Relaxed structures: R-3c InF3(01-12) on I-42d CuGaS2(101)

2 cells of InF3(01-12) on 2 of CuGaS2(101), with [2-1-10] along [010]; the film is strained by +4.4% and +2.1% in the plane and −0.3% along its normal. The learned potential PET-MAD placed the film on the substrate, for up to three pairs of terminations. DFT then relaxed up to 6 Å on each side of the interface, with the rest of the substrate held and the rest of the film rigid, and the same atoms of each slab alone.

The interface (20 Cu, 60 F, 20 Ga, 20 In and 40 S atoms), relaxed in r2SCAN+rVV10:
160
Lattice="5.3055 0 0 0 11.7306 0 0 0 56" pbc="T T F"
S 3.659 1.563 6.786
S 1.006 7.428 6.786
Cu 5.232 0.267 7.34
Cu 2.58 6.132 7.34
Cu 5.001 2.854 7.992
Cu 2.348 8.719 7.992
S 4.074 4.95 8.292
S 1.421 10.816 8.292
Ga 2.738 0.956 8.743
Ga 0.085 6.821 8.743
S 1.361 2.685 9.449
S 4.013 8.55 9.449
Ga 2.645 4.486 10.038
Ga 5.298 10.351 10.038
S 3.971 0.38 10.623
S 1.318 6.245 10.623
Cu 0.001 2.138 11.2
Cu 2.654 8.004 11.2
S 3.982 3.899 11.799
S 1.329 9.764 11.799
Cu 0 5.665 12.391
Cu 2.653 11.53 12.391
S 1.326 1.565 12.98
S 3.979 7.43 12.98
Ga 2.653 3.332 13.574
Ga 0 9.197 13.574
S 1.324 5.098 14.165
S 3.977 10.964 14.165
Ga 0 0.999 14.757
Ga 2.653 6.865 14.757
S 3.979 2.767 15.35
S 1.326 8.632 15.35
Cu 0 4.532 15.94
Cu 2.653 10.397 15.94
S 1.329 0.433 16.531
S 3.982 6.298 16.531
Cu 2.653 2.199 17.123
Cu 0 8.065 17.123
S 1.326 3.964 17.712
S 3.979 9.83 17.712
Ga 2.653 5.732 18.306
Ga 0 11.597 18.306
S 3.977 1.633 18.897
S 1.324 7.498 18.897
Ga 0 3.399 19.489
Ga 2.653 9.264 19.489
S 3.979 5.166 20.082
S 1.326 11.032 20.082
Cu 2.653 1.066 20.672
Cu 0 6.931 20.672
S 1.329 2.832 21.263
S 3.982 8.698 21.263
Cu 2.653 4.599 21.855
Cu 0 10.464 21.855
S 3.979 0.499 22.444
S 1.326 6.364 22.444
Ga 0 2.266 23.038
Ga 2.653 8.131 23.038
S 3.977 4.032 23.629
S 1.324 9.898 23.629
Ga 5.302 5.799 24.222
Ga 2.664 11.659 24.229
S 1.322 1.682 24.826
S 3.982 7.57 24.813
Cu 2.636 3.463 25.381
Cu 0.011 9.337 25.419
S 1.306 5.211 26.002
S 3.982 11.103 26.006
Cu 2.647 6.962 26.558
Cu 0.068 1.088 26.66
S 4.028 2.9 27.099
S 1.362 8.749 27.174
Ga 5.244 4.723 27.784
Ga 2.651 10.577 27.808
S 3.861 6.381 28.392
S 1.316 0.549 28.514
Ga 5.071 8.237 28.694
Ga 2.645 2.328 28.789
S 1.428 4.141 29.481
S 4.021 10.013 29.487
F 4.035 1.94 30.026
F 0.343 7.661 30.455
F 3.291 5.657 31.641
F 3.085 11.568 31.691
F 2.566 8.462 31.775
F 2.357 2.533 31.96
In 1.582 4.462 32.006
In 4.181 1.566 32.08
In 4.33 7.39 32.091
In 1.62 10.25 32.145
F 0.476 0.251 32.167
F 5.128 3.356 32.455
F 5.218 9.227 32.638
F 0.594 6.154 32.665
F 2.298 4.323 33.987
F 3.679 1.282 34.065
F 3.65 7.234 34.054
F 2.395 10.176 34.053
F 0.707 2.318 35.43
F 0.704 8.192 35.439
F 0.1 11.13 35.429
F 0.05 5.234 35.474
In 4.378 1.143 35.989
In 1.72 4.078 35.956
In 4.372 7.003 35.973
In 1.723 9.937 35.99
F 3.373 2.898 36.519
F 2.72 5.831 36.523
F 3.373 8.763 36.519
F 2.72 11.696 36.523
F 5.18 0.819 37.855
F 0.916 3.751 37.855
F 5.18 6.684 37.855
F 0.916 9.616 37.855
F 2.722 1.682 39.181
F 3.371 4.614 39.183
F 2.722 7.547 39.181
F 3.371 10.48 39.183
In 4.372 0.504 39.742
In 1.721 3.434 39.743
In 4.372 6.37 39.742
In 1.721 9.299 39.743
F 0.067 2.26 40.297
F 0.72 5.192 40.293
F 0.067 8.126 40.297
F 0.72 11.058 40.293
F 3.568 0.18 41.629
F 2.527 3.114 41.629
F 3.568 6.045 41.629
F 2.527 8.979 41.629
F 0.718 1.044 42.957
F 0.069 3.976 42.955
F 0.718 6.909 42.957
F 0.069 9.841 42.955
In 1.719 2.799 43.516
In 4.374 5.728 43.517
In 1.719 8.664 43.516
In 4.374 11.594 43.517
F 3.336 1.605 44.06
F 2.734 4.542 44.065
F 3.336 7.471 44.06
F 2.734 10.408 44.065
F 0.854 2.591 45.37
F 0.854 8.457 45.37
F 5.07 5.506 45.483
F 5.07 11.371 45.483
F 2.846 0.734 46.802
F 3.397 3.5 46.837
F 2.846 6.599 46.802
F 3.397 9.365 46.837
In 1.728 2.382 47.217
In 1.728 8.247 47.217
In 4.409 5.294 47.466
In 4.409 11.159 47.466
F 0.278 1.152 47.947
F 0.761 4.045 47.895
F 0.278 7.017 47.947
F 0.761 9.911 47.895
F 3.494 5.163 49.181
F 3.494 11.028 49.181

The strained slab of R-3c InF3(01-12) alone (60 F and 20 In atoms), relaxed in r2SCAN+rVV10:
80
Lattice="5.3055 0 0 0 11.7306 0 0 0 32" pbc="T T F"
F 0.261 2.961 6.86
F 0.193 5.873 6.869
F 3.255 0.101 7.453
F 3.197 8.822 7.506
F 2.755 2.987 7.683
F 2.889 5.889 7.681
F 0.485 8.92 7.991
F 0.571 0.198 8.141
In 4.413 1.832 8.14
In 1.332 4.519 8.146
In 4.455 7.19 8.141
In 1.948 10.377 8.124
F 5.262 3.378 9.279
F 0.556 6.191 9.286
F 3.709 1.178 9.978
F 2.391 4.297 10.006
F 3.622 7.438 10.032
F 2.502 10.19 10.052
F 0.692 8.207 11.393
F 0.12 11.101 11.384
F 0.798 2.197 11.511
F 5.294 5.14 11.593
In 1.723 4.046 11.934
In 4.383 6.97 11.931
In 4.384 1.125 11.955
In 1.737 9.915 11.982
F 3.384 2.875 12.495
F 2.731 5.808 12.499
F 3.384 8.74 12.495
F 2.731 11.674 12.499
F 5.191 0.796 13.831
F 0.927 3.728 13.831
F 5.191 6.662 13.831
F 0.927 9.593 13.831
F 2.733 1.659 15.156
F 3.382 4.592 15.158
F 2.733 7.524 15.156
F 3.382 10.457 15.158
In 4.383 0.482 15.717
In 1.732 3.411 15.718
In 4.383 6.347 15.717
In 1.732 9.277 15.718
F 0.078 2.237 16.273
F 0.731 5.17 16.269
F 0.078 8.103 16.273
F 0.731 11.035 16.269
F 3.579 0.157 17.605
F 2.538 3.091 17.605
F 3.579 6.022 17.605
F 2.538 8.956 17.605
F 0.729 1.021 18.933
F 0.08 3.953 18.93
F 0.729 6.886 18.933
F 0.08 9.819 18.93
In 1.73 2.776 19.491
In 4.385 5.706 19.492
In 1.73 8.641 19.491
In 4.385 11.571 19.492
F 3.347 1.583 20.035
F 2.745 4.52 20.041
F 3.347 7.448 20.035
F 2.745 10.385 20.041
F 0.865 2.569 21.346
F 0.865 8.434 21.346
F 5.081 5.483 21.459
F 5.081 11.348 21.459
F 2.857 0.711 22.777
F 3.408 3.477 22.812
F 2.857 6.576 22.777
F 3.408 9.342 22.812
In 1.739 2.359 23.192
In 1.739 8.225 23.192
In 4.42 5.271 23.441
In 4.42 11.137 23.441
F 0.289 1.129 23.922
F 0.772 4.023 23.87
F 0.289 6.994 23.922
F 0.772 9.888 23.87
F 3.505 5.14 25.157
F 3.505 11.006 25.157

The interface (20 Cu, 60 F, 20 Ga, 20 In and 40 S atoms), relaxed in r2SCAN+rVV10:
160
Lattice="5.3055 0 0 0 11.7306 0 0 0 56" pbc="T T F"
S 3.98 5.031 6.805
S 1.327 10.896 6.805
S 1.266 2.735 7.792
S 3.919 8.601 7.792
Ga 2.272 0.771 7.93
Ga 4.925 6.636 7.93
Ga 2.645 4.394 8.484
Ga 5.298 10.259 8.484
S 4.054 0.371 9.213
S 1.401 6.236 9.213
Cu 0.099 2.175 9.673
Cu 2.752 8.04 9.673
S 3.967 3.873 10.315
S 1.314 9.738 10.315
Cu 5.272 5.646 10.896
Cu 2.62 11.511 10.896
S 1.327 1.569 11.507
S 3.98 7.435 11.507
Ga 2.653 3.332 12.097
Ga 0 9.197 12.097
S 1.324 5.098 12.688
S 3.977 10.964 12.688
Ga 0 0.999 13.28
Ga 2.653 6.865 13.28
S 3.979 2.767 13.873
S 1.326 8.632 13.873
Cu 0 4.532 14.463
Cu 2.653 10.397 14.463
S 1.329 0.433 15.054
S 3.982 6.298 15.054
Cu 2.653 2.199 15.646
Cu 0 8.065 15.646
S 1.326 3.964 16.235
S 3.979 9.83 16.235
Ga 2.653 5.732 16.829
Ga 0 11.597 16.829
S 3.977 1.633 17.42
S 1.324 7.498 17.42
Ga 0 3.399 18.012
Ga 2.653 9.264 18.012
S 3.979 5.166 18.605
S 1.326 11.032 18.605
Cu 2.653 1.066 19.195
Cu 0 6.931 19.195
S 1.329 2.832 19.786
S 3.982 8.698 19.786
Cu 2.653 4.599 20.378
Cu 0 10.464 20.378
S 3.979 0.499 20.967
S 1.326 6.364 20.967
Ga 0 2.266 21.56
Ga 2.653 8.131 21.56
S 3.977 4.032 22.152
S 1.324 9.898 22.152
Ga 0 5.798 22.743
Ga 2.653 11.664 22.743
S 1.326 1.701 23.337
S 3.979 7.566 23.337
Cu 2.653 3.466 23.926
Cu 0 9.331 23.926
S 1.322 5.236 24.515
S 3.989 11.108 24.514
Cu 0.02 1.139 25.122
Cu 2.637 7.011 25.109
S 3.992 2.886 25.713
S 1.293 8.771 25.704
Ga 5.301 4.663 26.294
Ga 2.621 10.544 26.258
S 1.362 0.608 26.901
S 3.965 6.451 26.877
Ga 5.298 8.211 27.527
Ga 2.745 2.329 27.572
S 1.483 4.199 28.002
S 3.933 9.994 28.041
Cu 2.335 6.296 28.395
Cu 5.225 0.063 28.495
Cu 5.24 3.322 29.221
Cu 2.365 9.077 29.207
S 3.954 1.644 29.426
S 0.86 7.566 29.484
F 1.006 10.785 30.018
F 5.165 4.867 30.567
F 2.646 3.73 31.499
F 2.428 6.478 31.647
F 2.86 9.544 31.55
F 1.932 0.99 31.8
In 3.737 2.005 31.98
In 1.166 10.833 32.046
In 3.876 7.828 32.137
In 1.087 4.891 32.172
F 4.667 0.148 32.352
F 0.199 9.039 32.459
F 0.071 3.105 32.645
F 5.015 6.297 32.874
F 3.112 2.207 33.977
F 3.061 8.116 34.015
F 1.843 10.95 33.995
F 1.932 5.079 34.051
F 0.129 1.241 35.387
F 4.813 4.2 35.394
F 0.153 7.147 35.449
F 4.814 10.047 35.388
In 3.798 2.439 35.912
In 1.147 5.37 35.941
In 3.794 8.302 35.944
In 1.147 11.232 35.931
F 2.798 0.677 36.478
F 2.146 3.611 36.474
F 2.798 6.543 36.478
F 2.146 9.476 36.474
F 4.602 2.758 37.81
F 0.338 5.689 37.81
F 4.602 8.623 37.81
F 0.338 11.555 37.81
F 2.147 1.894 39.138
F 2.796 4.827 39.136
F 2.147 7.759 39.138
F 2.796 10.692 39.136
In 1.146 0.139 39.697
In 3.797 3.075 39.698
In 1.146 6.004 39.697
In 3.797 8.94 39.698
F 4.798 1.316 40.249
F 4.798 7.181 40.249
F 0.145 4.248 40.253
F 0.145 10.113 40.253
F 1.95 0.463 41.584
F 2.991 3.395 41.584
F 1.95 6.329 41.584
F 2.991 9.26 41.584
F 0.143 2.532 42.91
F 4.8 5.465 42.912
F 0.143 8.398 42.91
F 4.8 11.33 42.912
In 1.144 0.78 43.472
In 3.799 3.71 43.471
In 1.144 6.645 43.472
In 3.799 9.575 43.471
F 2.784 1.966 44.02
F 2.182 4.903 44.015
F 2.784 7.831 44.02
F 2.182 10.768 44.015
F 4.664 3.917 45.325
F 4.664 9.782 45.325
F 0.448 1.002 45.438
F 0.448 6.868 45.438
F 2.122 3.009 46.792
F 2.672 5.775 46.757
F 2.122 8.874 46.792
F 2.672 11.64 46.757
In 3.79 4.126 47.172
In 3.79 9.992 47.172
In 1.109 1.214 47.421
In 1.109 7.079 47.421
F 4.757 2.463 47.85
F 5.24 5.357 47.902
F 4.757 8.328 47.85
F 5.24 11.222 47.902
F 2.024 1.345 49.136
F 2.024 7.211 49.136
